Relaxed surfaces of DyCuSi (P63/mmc)

Miller indices refer to the conventional cell with roughly a = 4.1 Å, c = 7.4 Å. A slab's termination, or an adsorbate's site, needn't be the most stable one. Unless it was free, the lattice is the bulk crystal's, which may come from another functional.

A (10-12) slab (10 Cu, 10 Dy and 10 Si atoms), relaxed in r2SCAN:
30
Lattice="4.1045 0 0 0 10.3805 0 0 0 26.564" pbc="T T F"
Dy 0 3.185 7.99
Si 0 6.261 8.008
Dy 2.052 8.286 8.06
Cu 2.052 1.205 8.472
Cu 2.052 5.22 8.567
Si 0 0.063 8.724
Si 2.052 3.2 10.037
Cu 0 8.225 10.014
Cu 0 2.185 10.75
Dy 0 5.33 10.787
Dy 2.052 0.055 10.944
Si 2.052 7.608 11.113
Cu 2.052 5.95 12.749
Si 0 0.952 12.843
Dy 2.052 3.077 13.282
Dy 0 8.268 13.282
Si 0 5.202 13.721
Cu 2.052 0.205 13.815
Si 2.052 8.927 15.451
Dy 2.052 6.1 15.62
Dy 0 0.825 15.776
Cu 0 3.97 15.814
Si 2.052 2.954 16.527
Cu 0 8.31 16.55
Si 0 6.091 17.84
Cu 2.052 0.934 17.997
Cu 2.052 4.95 18.092
Dy 2.052 8.25 18.504
Dy 0 2.97 18.574
Si 0 10.274 18.556

A (11-24) slab (16 Cu, 16 Dy and 16 Si atoms), relaxed in r2SCAN:
48
Lattice="7.1092 0 0 0 11.1625 0 0 0 25.0746" pbc="T T F"
Dy 3.796 4.353 7.735
Dy 3.313 9.934 7.735
Si 4.66 1.511 7.77
Si 2.45 7.092 7.77
Cu 2.441 1.73 8.378
Cu 4.668 7.311 8.378
Cu 1.239 5.358 8.911
Cu 5.87 10.939 8.911
Dy 6.958 2.588 9.023
Dy 0.151 8.169 9.023
Si 6.011 5.476 9.147
Si 1.098 11.057 9.147
Si 2.349 3.684 10.219
Si 4.76 9.265 10.219
Cu 4.74 3.78 10.364
Cu 2.37 9.361 10.364
Dy 3.666 0.911 10.613
Dy 3.443 6.493 10.613
Cu 1.213 2.259 11.719
Cu 5.897 7.84 11.719
Si 5.94 2.366 11.858
Dy 0.032 5.1 11.872
Si 1.169 7.947 11.858
Dy 7.078 10.681 11.872
Si 2.385 0.795 13.217
Dy 3.523 3.642 13.202
Si 4.724 6.376 13.217
Dy 3.586 9.224 13.202
Cu 4.767 0.902 13.355
Cu 2.342 6.483 13.355
Dy 0.111 2.249 14.462
Dy 6.998 7.831 14.462
Cu 5.924 4.962 14.711
Cu 1.185 10.544 14.711
Si 1.205 5.058 14.856
Si 5.904 10.64 14.856
Si 4.653 3.266 15.927
Si 2.456 8.847 15.927
Dy 3.404 0.573 16.052
Dy 3.706 6.154 16.052
Cu 2.315 3.384 16.164
Cu 4.794 8.965 16.164
Cu 5.995 1.431 16.697
Cu 1.114 7.012 16.697
Si 1.105 1.65 17.304
Dy 6.868 4.389 17.34
Si 6.004 7.231 17.304
Dy 0.242 9.97 17.34

A (10-13) slab (12 Cu, 12 Dy and 12 Si atoms), relaxed in r2SCAN with the first 14 atoms held:
36
Lattice="4.1045 0 0 2.0522 13.074 0 0 0 27.5077" pbc="T T F"
Cu 2.052 4.249 11.612
Dy 2.052 7.275 11.783
Cu 2.052 10.302 11.954
Si 4.104 9.336 12.64
Dy 4.104 12.363 12.811
Si 2.052 2.316 12.983
Cu 4.104 1.349 13.668
Dy 4.104 4.376 13.84
Cu 4.104 7.403 14.011
Si 2.052 6.437 14.696
Dy 2.052 9.464 14.868
Si 2.052 12.49 15.039
Cu 4.104 11.524 15.725
Dy 2.052 1.477 15.896
Dy 4.104 0.358 7.866
Si 2.052 2.188 8.513
Cu 4.104 3.323 8.601
Dy 2.052 5.277 8.718
Si 2.052 8.204 8.992
Cu 4.104 7.162 9.499
Dy 4.104 10.09 9.703
Cu 2.052 0.03 9.752
Si 2.052 12.199 10.508
Si 4.104 5.057 10.728
Dy 4.104 2.045 10.934
Cu 2.052 4.685 16.315
Si 4.104 3.519 16.72
Dy 4.105 6.668 16.875
Si 4.104 9.616 17.137
Cu 2.052 8.613 17.868
Dy 2.052 11.716 17.958
Cu 4.104 1.622 18.19
Si 2.052 0.582 18.664
Dy 2.052 3.576 18.885
Si 2.052 6.416 18.872
Cu 4.105 5.857 19.625
